Relaxed structures: I4/mmm Pa(101) on Fm-3m Au(111)

6 cells of Pa(101) on 8 of Au(111), with [10-1] along [1-21]; the film is strained by −0.1% and −0.9% in the plane and +0.7% along its normal. The learned potential PET-MAD placed the film on the substrate, for up to three pairs of terminations. DFT then relaxed up to 6 Å on each side of the interface, with the rest of the substrate held and the rest of the film rigid, and the same atoms of each slab alone.

The interface (Au40Pa30), relaxed in r2SCAN+rVV10:
70
Lattice="0 5.0357 0 -11.6294 0 0 0 0 35.84" pbc="T T F"
Au -11.628 1.676 6.884
Au -8.721 1.676 6.884
Au -5.813 1.676 6.884
Au -2.906 1.676 6.884
Au -10.174 4.194 6.884
Au -7.267 4.194 6.884
Au -4.359 4.194 6.884
Au -1.452 4.194 6.884
Au -10.176 2.514 9.312
Au -7.268 2.514 9.312
Au -4.361 2.514 9.312
Au -1.454 2.514 9.312
Au -8.722 5.032 9.312
Au -5.814 5.032 9.312
Au -2.907 5.032 9.312
Au 0 5.032 9.312
Au -10.176 0.839 11.683
Au -7.268 0.839 11.683
Au -4.361 0.839 11.683
Au -1.454 0.839 11.683
Au -8.722 3.357 11.683
Au -5.815 3.357 11.683
Au -2.907 3.357 11.683
Au 0 3.357 11.683
Au -0.02 1.691 14.044
Au -7.276 4.111 14.023
Au -10.189 4.194 14.05
Au -4.343 4.176 14.037
Au -8.699 1.617 14.068
Au -5.826 1.619 14.084
Au -2.896 1.693 14.057
Au -1.45 4.222 14.084
Au -10.176 2.417 16.392
Au -5.836 4.626 16.448
Au -11.624 0.146 16.544
Au -2.927 0.119 16.511
Au -4.357 2.403 16.464
Au -8.685 4.622 16.508
Au -1.44 2.758 16.586
Au -7.277 1.965 16.676
Pa -5.242 1.035 19.005
Pa -9.393 1.086 18.994
Pa -11.182 3.535 19.046
Pa -7.221 3.701 19.042
Pa -1.49 1.017 19.087
Pa -3.273 3.547 19.057
Pa -11.134 0.713 21.416
Pa -7.276 0.739 21.394
Pa -3.388 0.711 21.424
Pa -9.175 3.247 21.383
Pa -5.327 3.236 21.374
Pa -1.437 3.223 21.444
Pa -9.199 0.125 23.858
Pa -5.322 0.125 23.858
Pa -1.446 0.125 23.858
Pa -11.137 2.643 23.858
Pa -7.26 2.643 23.858
Pa -3.384 2.643 23.858
Pa -9.235 2.225 26.366
Pa -5.359 2.225 26.366
Pa -1.482 2.225 26.366
Pa -11.173 4.743 26.366
Pa -7.297 4.743 26.366
Pa -3.42 4.743 26.366
Pa -11.187 2.12 28.805
Pa -7.311 2.12 28.805
Pa -3.434 2.12 28.805
Pa -9.249 4.638 28.805
Pa -5.373 4.638 28.805
Pa -1.496 4.638 28.805

The strained slab of I4/mmm Pa(101) alone (Pa30), relaxed in r2SCAN+rVV10:
30
Lattice="0 5.0357 0 -11.6294 0 0 0 0 24" pbc="T T F"
Pa -9.047 1.278 7.281
Pa -5.171 1.278 7.281
Pa -1.294 1.278 7.281
Pa -10.982 3.93 7.264
Pa -7.105 3.93 7.264
Pa -3.228 3.93 7.264
Pa -10.979 0.966 9.648
Pa -7.103 0.966 9.648
Pa -3.226 0.966 9.649
Pa -9.037 3.461 9.614
Pa -5.161 3.462 9.613
Pa -1.284 3.462 9.613
Pa -9.036 0.363 12.097
Pa -5.159 0.363 12.097
Pa -1.283 0.363 12.097
Pa -10.974 2.881 12.097
Pa -7.097 2.881 12.097
Pa -3.221 2.881 12.097
Pa -9.072 2.464 14.605
Pa -5.196 2.464 14.605
Pa -1.319 2.464 14.605
Pa -11.01 4.982 14.605
Pa -7.134 4.982 14.605
Pa -3.257 4.982 14.605
Pa -11.024 2.358 17.044
Pa -7.148 2.358 17.044
Pa -3.271 2.358 17.044
Pa -9.086 4.876 17.044
Pa -5.21 4.876 17.044
Pa -1.333 4.876 17.044
